Relaxed structures: Si0.1875Ge0.6875Sn0.125/Ge on Ge(001)

Each layer is strained to the substrate's lattice, and an alloy is one quasirandom cell.

A superlattice of the two layers (Ge83Si8Sn5), relaxed in r2SCAN:
96
Lattice="7.9903 0 0 0 7.9903 0 0 0 34.2624" pbc="T T T"
Ge 3.993 0.018 0.735
Ge 0.002 0.001 0.777
Sn 0.004 3.993 0.779
Ge 3.99 3.973 0.806
Ge 2.028 0.006 2.183
Ge 5.963 0.018 2.175
Ge 2.075 3.982 2.312
Ge 5.914 3.972 2.293
Ge 2.062 6.029 3.649
Ge 5.924 6.024 3.606
Ge 1.999 1.953 3.686
Ge 5.991 1.96 3.692
Ge 7.966 6.102 4.936
Si 0.004 1.881 5.049
Ge 3.992 1.986 5.131
Si 4.018 6.012 5.062
Si 7.975 7.956 6.428
Sn 0.012 4.024 6.463
Ge 4 4.061 6.502
Ge 4.016 7.935 6.474
Ge 1.97 7.856 7.799
Si 2.085 4.15 7.931
Ge 6.023 7.935 7.884
Ge 5.93 4.043 8.019
Sn 1.95 1.992 9.265
Ge 6.024 1.953 9.303
Si 2.026 6.02 9.344
Si 5.976 6.03 9.379
Ge 0.011 6.068 10.681
Ge 7.901 1.911 10.813
Ge 3.996 6.033 10.803
Sn 4.065 1.979 10.953
Sn 7.973 4.03 12.276
Ge 7.976 7.945 12.256
Ge 4.014 4.126 12.365
Ge 4.003 7.871 12.407
Ge 1.964 7.959 13.742
Ge 2.065 4.027 13.808
Ge 5.928 4.053 13.848
Ge 6.022 7.934 13.767
Ge 1.985 1.984 15.166
Ge 6.005 1.981 15.166
Ge 2.012 6.01 15.231
Ge 5.977 6.014 15.277
Si 0 2 16.552
Ge 3.995 1.969 16.581
Ge 0.01 5.991 16.638
Si 3.984 6.019 16.617
Ge 0.004 0.048 17.981
Ge 0.002 3.947 17.981
Ge 3.99 4.014 17.96
Ge 3.989 7.969 18.01
Ge 1.99 0.012 19.416
Ge 5.998 0.008 19.406
Ge 2.001 3.982 19.398
Ge 5.986 3.986 19.391
Ge 2.006 2.001 20.832
Ge 5.982 2 20.824
Ge 1.986 5.988 20.81
Ge 6.001 5.989 20.808
Ge 7.987 2 22.233
Ge 3.994 5.991 22.222
Ge 7.988 5.988 22.236
Ge 3.996 1.998 22.251
Ge 7.988 0 23.65
Ge 3.995 4.001 23.655
Ge 7.988 3.993 23.65
Ge 3.995 7.983 23.654
Ge 1.992 3.996 25.066
Ge 5.996 3.996 25.067
Ge 1.995 7.987 25.07
Ge 5.993 7.987 25.071
Ge 1.993 2 26.483
Ge 5.995 2 26.484
Ge 1.992 5.988 26.485
Ge 5.996 5.988 26.486
Ge 3.994 2.007 27.894
Ge 7.989 1.995 27.91
Ge 3.994 5.98 27.893
Ge 7.989 5.992 27.91
Ge 3.994 3.994 29.332
Ge 7.989 3.996 29.328
Ge 3.995 7.988 29.281
Ge 7.989 7.987 29.334
Ge 2.026 7.985 30.718
Ge 5.963 7.986 30.722
Ge 1.993 3.997 30.751
Ge 5.995 3.995 30.753
Ge 2.011 1.98 32.144
Ge 5.978 1.981 32.151
Ge 2.018 6.007 32.161
Ge 5.972 6.006 32.161
Ge 0.004 1.908 33.53
Ge 0 6.08 33.534
Ge 3.99 2.009 33.59
Ge 3.995 5.978 33.624
